Relaxed crystal structures

Sb2S3 (C2/m), relaxed in r2SCAN+rVV10:
{"group": "C2/m", "cell": {"a": 17.139, "b": 3.855, "c": 11.56, "beta": 90.38}, "sites": [["Sb", "4i", 0.5187, 0, 0.1841], ["Sb", "4i", 0.184, 0, 0.3679], ["Sb", "4i", 0.1608, 0, 0.9493], ["S", "2a", 0, 0, 0], ["S", "4i", 0.0329, 0, 0.3392], ["S", "4i", 0.6599, 0, 0.5043], ["S", "4i", 0.6951, 0, 0.1209], ["S", "4i", 0.6265, 0, 0.7916]]}

Ba4Sb2S9 (I-4), relaxed in r2SCAN+rVV10:
{"group": "I-4", "cell": {"a": 6.742, "c": 21.529}, "sites": [["Ba", "4f", 0, 0.5, 0.0027], ["Ba", "4e", 0, 0, 0.1595], ["Sb", "4e", 0, 0, 0.3442], ["S", "2a", 0, 0, 0], ["S", "8g", 0.3059, 0.2947, 0.0897], ["S", "8g", 0.2921, 0.6871, 0.2171]]}

Sb2S3 (P21/m), relaxed in r2SCAN+rVV10:
{"group": "P2_1/m", "cell": {"a": 5.885, "b": 3.757, "c": 11.845, "beta": 98.75}, "sites": [["Sb", "2e", 0.7049, 0.25, 0.284], ["Sb", "2e", 0.807, 0.25, 0.8781], ["S", "2e", 0.2756, 0.25, 0.5785], ["S", "2e", 0.1257, 0.25, 0.2748], ["S", "2e", 0.2189, 0.25, 0.9505]]}

Sb2S3 (P21/m), relaxed in r2SCAN+rVV10:
{"group": "P2_1/m", "cell": {"a": 15.475, "b": 3.802, "c": 11.237, "beta": 128.54}, "sites": [["Sb", "2e", 0.0373, 0.25, 0.6992], ["Sb", "2e", 0.1413, 0.75, 0.0942], ["Sb", "2e", 0.3295, 0.75, 0.5723], ["Sb", "2e", 0.4139, 0.75, 0.047], ["S", "2e", 0.128, 0.75, 0.666], ["S", "2e", 0.1956, 0.25, 0.9807], ["S", "2e", 0.0438, 0.25, 0.1576], ["S", "2e", 0.3283, 0.25, 0.4237], ["S", "2e", 0.3902, 0.25, 0.8451], ["S", "2e", 0.4671, 0.25, 0.2524]]}

Sb2S3 (Cm), relaxed in r2SCAN+rVV10:
{"group": "Cm", "cell": {"a": 24.14, "b": 3.801, "c": 11.515, "beta": 95.2}, "sites": [["Sb", "2a", 0.0161, 0, 0.3408], ["Sb", "2a", 0.4841, 0, 0.6691], ["Sb", "2a", 0.5729, 0, 0.0528], ["Sb", "2a", 0.9356, 0, 0.9588], ["Sb", "2a", 0.673, 0, 0.77], ["Sb", "2a", 0.3316, 0, 0.2359], ["Sb", "2a", 0.7022, 0, 0.3688], ["Sb", "2a", 0.2948, 0, 0.6141], ["S", "2a", 0.5611, 0, 0.4598], ["S", "2a", 0.9369, 0, 0.5551], ["S", "2a", 0.0964, 0, 0.2182], ["S", "2a", 0.4065, 0, 0.7999], ["S", "2a", 0.0316, 0, 0.893], ["S", "2a", 0.4784, 0, 0.1205], ["S", "2a", 0.1785, 0, 0.9143], ["S", "2a", 0.828, 0, 0.0911], ["S", "2a", 0.1949, 0, 0.5475], ["S", "2a", 0.8017, 0, 0.4366], ["S", "2a", 0.2289, 0, 0.2186], ["S", "2a", 0.7754, 0, 0.7701]]}

Sb2S3 (Cm), relaxed in r2SCAN:
{"group": "Cm", "cell": {"a": 25.024, "b": 3.811, "c": 11.713, "beta": 95.51}, "sites": [["Sb", "2a", 0.0161, 0, 0.3408], ["Sb", "2a", 0.4782, 0, 0.6695], ["Sb", "2a", 0.5661, 0, 0.0537], ["Sb", "2a", 0.9334, 0, 0.959], ["Sb", "2a", 0.6685, 0, 0.7707], ["Sb", "2a", 0.3265, 0, 0.2466], ["Sb", "2a", 0.7011, 0, 0.3748], ["Sb", "2a", 0.2873, 0, 0.6217], ["S", "2a", 0.5583, 0, 0.4584], ["S", "2a", 0.9344, 0, 0.5553], ["S", "2a", 0.0914, 0, 0.2158], ["S", "2a", 0.4052, 0, 0.8005], ["S", "2a", 0.0251, 0, 0.8963], ["S", "2a", 0.4751, 0, 0.1177], ["S", "2a", 0.1698, 0, 0.9115], ["S", "2a", 0.8277, 0, 0.1065], ["S", "2a", 0.1919, 0, 0.55], ["S", "2a", 0.7961, 0, 0.4486], ["S", "2a", 0.2272, 0, 0.2273], ["S", "2a", 0.7674, 0, 0.7749]]}

Sb2S3 (P21/m), relaxed in r2SCAN+rVV10:
{"group": "P2_1/m", "cell": {"a": 15.185, "b": 3.821, "c": 10.924, "beta": 120.93}, "sites": [["Sb", "2e", 0.0252, 0.25, 0.6849], ["Sb", "2e", 0.1317, 0.75, 0.0618], ["Sb", "2e", 0.2984, 0.25, 0.6074], ["Sb", "2e", 0.4456, 0.25, 0.1025], ["S", "2e", 0.1126, 0.75, 0.6347], ["S", "2e", 0.1831, 0.25, 0.9403], ["S", "2e", 0.0402, 0.25, 0.1537], ["S", "2e", 0.2632, 0.75, 0.4377], ["S", "2e", 0.3883, 0.75, 0.8833], ["S", "2e", 0.5145, 0.75, 0.3052]]}

Sb2S3 (P21/m), relaxed in r2SCAN+rVV10:
{"group": "P2_1/m", "cell": {"a": 11.933, "b": 3.808, "c": 11.53, "beta": 93.17}, "sites": [["Sb", "2e", 0.0137, 0.25, 0.6599], ["Sb", "2e", 0.1353, 0.75, 0.9611], ["Sb", "2e", 0.2991, 0.75, 0.2522], ["Sb", "2e", 0.4308, 0.75, 0.8628], ["S", "2e", 0.1144, 0.75, 0.5674], ["S", "2e", 0.1815, 0.25, 0.8098], ["S", "2e", 0.0581, 0.25, 0.1196], ["S", "2e", 0.2747, 0.25, 0.3901], ["S", "2e", 0.3826, 0.25, 0.039], ["S", "2e", 0.4927, 0.25, 0.7165]]}

Sb2S3 (P21/m), relaxed in r2SCAN+rVV10:
{"group": "P2_1/m", "cell": {"a": 13.387, "b": 3.794, "c": 11.093, "beta": 102.6}, "sites": [["Sb", "2e", 0.0221, 0.25, 0.6681], ["Sb", "2e", 0.1285, 0.75, 0.9939], ["Sb", "2e", 0.3161, 0.25, 0.2269], ["Sb", "2e", 0.4348, 0.25, 0.8475], ["S", "2e", 0.1134, 0.75, 0.5855], ["S", "2e", 0.1774, 0.25, 0.8527], ["S", "2e", 0.0447, 0.25, 0.1359], ["S", "2e", 0.2876, 0.75, 0.3621], ["S", "2e", 0.3939, 0.75, 0.0171], ["S", "2e", 0.4952, 0.75, 0.705]]}
